Relaxed surfaces of Si2Cu3AsSe4 (Cm)

Miller indices refer to the conventional cell with roughly a = 12.9 Å, b = 3.9 Å, c = 9.5 Å, beta = 119.5°. A slab's termination, or an adsorbate's site, needn't be the most stable one. Unless it was free, the lattice is the bulk crystal's, which may come from another functional.

A (20-1) slab (3 As, 9 Cu, 12 Se and 6 Si atoms), relaxed in r2SCAN with the first 14 atoms held:
30
Lattice="3.8773 0 0 1.9386 8.5194 0 0 0 31.866" pbc="T T F"
Cu 3.877 8.296 11.945
Se 3.877 1.107 12.275
Cu 1.939 5.075 13.331
Se 3.877 6.471 13.519
Cu 3.877 1.906 14.543
Se 1.939 3.24 14.86
Si 3.877 7.14 15.665
Se 3.877 0.015 16.062
Si 1.939 4.129 16.944
As 3.877 5.52 17.407
Cu 3.877 1.164 18.205
Se 1.939 2.494 18.535
Cu 3.877 6.462 19.591
Se 1.939 7.859 19.78
Se 1.939 5.223 7.163
Cu 3.877 3.996 7.643
Se 3.877 1.841 8.58
Cu 1.939 0.624 9.032
Si 1.939 5.697 9.342
Se 3.877 7.008 9.882
Si 3.877 2.749 10.693
As 1.939 4.123 11.138
Cu 1.939 3.301 20.841
Se 3.877 4.64 21.112
Si 1.939 8.449 21.953
Se 1.939 1.35 22.296
Si 3.877 5.551 23.217
As 1.939 6.931 23.734
Cu 1.939 3.025 23.928
Se 3.877 3.967 24.837

A (001) slab (4 As, 12 Cu, 16 Se and 8 Si atoms), relaxed in r2SCAN with the first 20 atoms held:
40
Lattice="6.6992 0 0 2.244 7.4227 0 0 0 30.775" pbc="T T F"
Si 6.647 0.016 12.22
Si 7.769 3.727 12.22
Se 4.516 0.66 12.637
Se 5.638 4.371 12.637
Cu 4.504 2.689 13.871
Cu 5.626 6.4 13.871
Se 2.219 3.38 14.16
Se 3.341 7.091 14.16
Cu 1.073 1.701 15.388
Cu 2.196 5.412 15.388
Se 5.532 2.378 16.045
Se 6.654 6.09 16.045
Si 4.311 0.722 17.32
Si 5.433 4.433 17.32
Se 2.167 1.37 17.51
Se 3.289 5.081 17.51
Cu 2.262 3.367 18.832
Cu 3.385 7.078 18.832
As 5.603 0.331 19.28
As 6.725 4.043 19.28
Se 6.501 0.044 7.622
Se 1.158 3.682 7.749
Cu 4.131 6.796 8.028
Si 6.57 2.139 9.011
Se 4.428 2.723 9.009
Si 7.821 5.669 8.962
Se 5.751 6.378 9.486
Cu 3.485 1.146 10.519
Cu 4.554 4.555 10.511
As 1.202 1.661 10.946
As 2.371 5.357 10.967
Si 5.459 2.414 20.565
Si 6.623 6.086 20.564
Se 4.479 6.754 20.935
Se 3.318 3.047 20.973
Cu 1.786 1.445 21.707
Cu 2.948 5.231 21.707
Cu 6.391 0.095 22.523
Se 6.523 2.34 22.585
Se 7.52 5.565 22.594

A (010) slab (6 As, 18 Cu, 24 Se and 12 Si atoms), relaxed in r2SCAN:
60
Lattice="9.4898 0 0 3.315 11.2407 0 0 0 23.8332" pbc="T T F"
Se 8.576 2.056 6.623
Se 2.189 0.031 6.669
Se 2.286 6.613 6.701
As 5.636 4.613 6.955
Se 8.953 9.084 7.194
Cu 6.477 2.52 7.651
Cu 6.645 9.464 7.656
Si 0.294 0.545 7.782
Si 3.548 5.156 7.779
Cu 9.75 6.965 7.858
Cu 9.278 2.788 8.748
Cu 2.73 0.721 8.842
Cu 3.289 7.456 8.758
Si 6.395 5.6 8.906
Se 5.303 1.008 9.019
Se 8.667 5.254 8.987
Se 5.685 7.791 9.016
Si 9.653 10.227 8.978
Se 2.467 3.515 9.109
As 12.08 9.991 9.056
Cu 9.523 6.595 10.773
Cu 6.362 2.118 10.868
Se 8.769 2.109 10.941
As 5.645 4.385 10.876
Se 8.915 9.003 10.939
Si 3.276 4.601 11.006
Se 2.431 6.704 10.952
Cu 6.459 8.939 10.955
Se 5.581 11.19 11.021
Si 12.777 11.164 11.032
Si 6.374 5.543 12.801
Se 8.668 5.569 12.812
Si 9.679 10.221 12.827
Se 5.519 1.083 12.881
Cu 9.546 3.319 12.879
Se 2.513 3.383 12.894
Se 5.682 7.73 12.892
Cu 3.275 7.738 12.965
As 12.047 10.005 12.957
Cu 3.121 0.975 13.06
Se 8.869 9.135 14.724
Se 8.773 2.171 14.817
As 5.678 4.371 14.777
Se 2.215 6.628 14.814
Se 5.58 10.875 14.846
Si 3.251 4.607 14.855
Si 12.797 11.22 14.927
Cu 9.132 6.342 14.991
Cu 6.377 1.836 15.075
Cu 6.191 8.409 15.085
Cu 3.348 1.345 15.976
Si 6.696 6.166 16.051
Si 9.95 10.777 16.054
Cu 9.732 3.844 16.177
Cu 3.39 8.141 16.182
Se 2.551 3.464 16.639
As 12.038 10.233 16.878
Se 5.373 0.992 17.132
Se 8.591 5.652 17.164
Se 5.488 7.676 17.21

A (100) slab (6 As, 18 Cu, 24 Se and 12 Si atoms), relaxed in r2SCAN with the first 32 atoms held:
60
Lattice="7.7545 0 0 0 9.4898 0 0 0 31.0011" pbc="T T F"
Si 0 0.026 11.367
Si 3.877 0.026 11.367
As 0 7.149 11.606
As 3.877 7.149 11.606
Se 1.939 0.812 12.585
Se 5.816 0.812 12.585
Cu 1.939 3.235 12.69
Cu 5.816 3.235 12.69
Se 0 4.028 13.809
Se 3.877 4.028 13.809
Cu 0 6.416 13.87
Cu 3.877 6.416 13.87
Se 1.939 7.341 14.933
Se 5.816 7.341 14.933
Cu 1.939 0.261 14.953
Cu 5.816 0.261 14.953
Si 0 3.321 15.962
Si 3.877 3.321 15.962
Se 0 1.043 16.079
Se 3.877 1.043 16.079
Si 1.939 6.428 16.987
Si 5.816 6.428 16.987
As 1.939 4.061 17.227
As 5.816 4.061 17.227
Se 0 7.214 18.205
Se 3.877 7.214 18.205
Cu 0 0.147 18.311
Cu 3.877 0.147 18.311
Se 1.939 0.94 19.429
Se 5.816 0.94 19.429
Cu 1.939 3.328 19.49
Cu 5.816 3.328 19.49
Se 2.216 6.929 8.079
Se 5.539 6.929 8.08
Cu 0 7.154 8.061
Cu 1.885 9.132 8.751
Cu 5.87 9.132 8.751
Se 3.877 0.877 9.241
Se 0 0.931 9.255
Cu 3.877 3.104 9.861
Cu 0 3.166 9.883
Si 1.958 6.461 10.303
Si 5.797 6.46 10.303
Se 1.952 4.175 10.476
Se 5.803 4.175 10.476
Se 0.002 4.231 20.563
Se 3.875 4.231 20.563
Cu 4.008 6.63 20.641
Cu 7.623 6.629 20.639
Se 1.938 7.534 21.423
Si 5.816 0.203 21.596
Si 1.939 0.337 21.621
Se 5.816 7.449 21.898
Si 3.947 3.258 22.616
Si 7.686 3.258 22.616
As 3.895 0.922 22.904
As 7.737 0.922 22.904
Cu 1.94 6.002 23.049
Se 5.817 4.031 23.82
Se 1.939 3.918 23.902
